Relaxed crystal structures

YNiAl2 (Cmcm), relaxed in r2SCAN:
{"group": "Cmcm", "cell": {"a": 4.03, "b": 10.294, "c": 6.836}, "sites": [["Y", "4c", 0, 0.4405, 0.25], ["Ni", "4c", 0, 0.7158, 0.25], ["Al", "8f", 0, 0.1617, 0.0554]]}

NiRuAl2 (Fm-3m), relaxed in r2SCAN:
{"group": "Fm-3m", "cell": {"a": 5.846}, "sites": [["Ru", "4a", 0, 0, 0], ["Ni", "4b", 0.5, 0.5, 0.5], ["Al", "8c", 0.25, 0.25, 0.25]]}

Re2NiRu (Cmcm), relaxed in r2SCAN:
{"group": "Cmcm", "cell": {"a": 5.301, "b": 9.317, "c": 4.296}, "sites": [["Ni", "4c", 0, 0.3333, 0.25], ["Ru", "4c", 0, 0.8282, 0.25], ["Re", "8g", 0.2522, 0.0838, 0.25]]}

Re2NiIr (Cmcm), relaxed in r2SCAN:
{"group": "Cmcm", "cell": {"a": 5.307, "b": 9.437, "c": 4.298}, "sites": [["Ni", "4c", 0, 0.3322, 0.25], ["Ir", "4c", 0, 0.8265, 0.25], ["Re", "8g", 0.2567, 0.0818, 0.25]]}

WRe2Ni (Cmcm), relaxed in r2SCAN:
{"group": "Cmcm", "cell": {"a": 5.407, "b": 9.377, "c": 4.393}, "sites": [["Ni", "4c", 0, 0.3342, 0.25], ["W", "4c", 0, 0.833, 0.25], ["Re", "8g", 0.2471, 0.0795, 0.25]]}

CoNiBe2 (Fm-3m), relaxed in r2SCAN:
{"group": "Fm-3m", "cell": {"a": 5.149}, "sites": [["Co", "4a", 0, 0, 0], ["Ni", "4b", 0.5, 0.5, 0.5], ["Be", "8c", 0.25, 0.25, 0.25]]}

NiIrBe2 (Fm-3m), relaxed in r2SCAN:
{"group": "Fm-3m", "cell": {"a": 5.388}, "sites": [["Ir", "4a", 0, 0, 0], ["Ni", "4b", 0.5, 0.5, 0.5], ["Be", "8c", 0.25, 0.25, 0.25]]}

Re2NiOs (Cmcm), relaxed in r2SCAN:
{"group": "Cmcm", "cell": {"a": 5.324, "b": 9.332, "c": 4.317}, "sites": [["Ni", "4c", 0, 0.3336, 0.25], ["Os", "4c", 0, 0.8295, 0.25], ["Re", "8g", 0.252, 0.0846, 0.25]]}

VNiOs2 (Cmcm), relaxed in r2SCAN:
{"group": "Cmcm", "cell": {"a": 5.363, "b": 8.979, "c": 4.262}, "sites": [["Ni", "4c", 0, 0.3352, 0.25], ["V", "4c", 0, 0.837, 0.25], ["Os", "8g", 0.2508, 0.084, 0.25]]}

FeNiSi2 (P21), relaxed in r2SCAN:
{"group": "P2_1", "cell": {"a": 4.404, "b": 4.432, "c": 4.409, "beta": 90.45}, "sites": [["Fe", "2a", 0.1481, 0.14, 0.8838], ["Ni", "2a", 0.3567, 0.8487, 0.3992], ["Si", "2a", 0.8479, 0.8324, 0.6023], ["Si", "2a", 0.6571, 0.1485, 0.0859]]}

Re2NiOs (Ama2), relaxed in r2SCAN:
{"group": "Ama2", "cell": {"a": 4.319, "b": 9.258, "c": 5.367}, "sites": [["Ni", "4b", 0.25, 0.3327, 0], ["Re", "4b", 0.25, 0.8329, 0.0038], ["Os", "4b", 0.25, 0.0855, 0.2605], ["Re", "4b", 0.25, 0.0835, 0.7512]]}
